Relaxed crystal structures

Nb2Co3Ge (P63/mmc), relaxed in PBEsol:
{"group": "P6_3/mmc", "cell": {"a": 4.839, "c": 7.552}, "sites": [["Nb", "4f", "1/3", "2/3", 0.0618], ["Co", "6h", 0.8279, 0.6558, 0.25], ["Ge", "2a", 0, 0, 0]]}

TaNb6In (R-3m), relaxed in r2SCAN:
{"group": "R-3m", "cell": {"a": 9.413, "c": 5.744}, "sites": [["In", "3a", 0, 0, 0], ["Ta", "3b", 0, 0, 0.5], ["Nb", "9e", 0.5, 0, 0], ["Nb", "9d", 0.5, 0, 0.5]]}
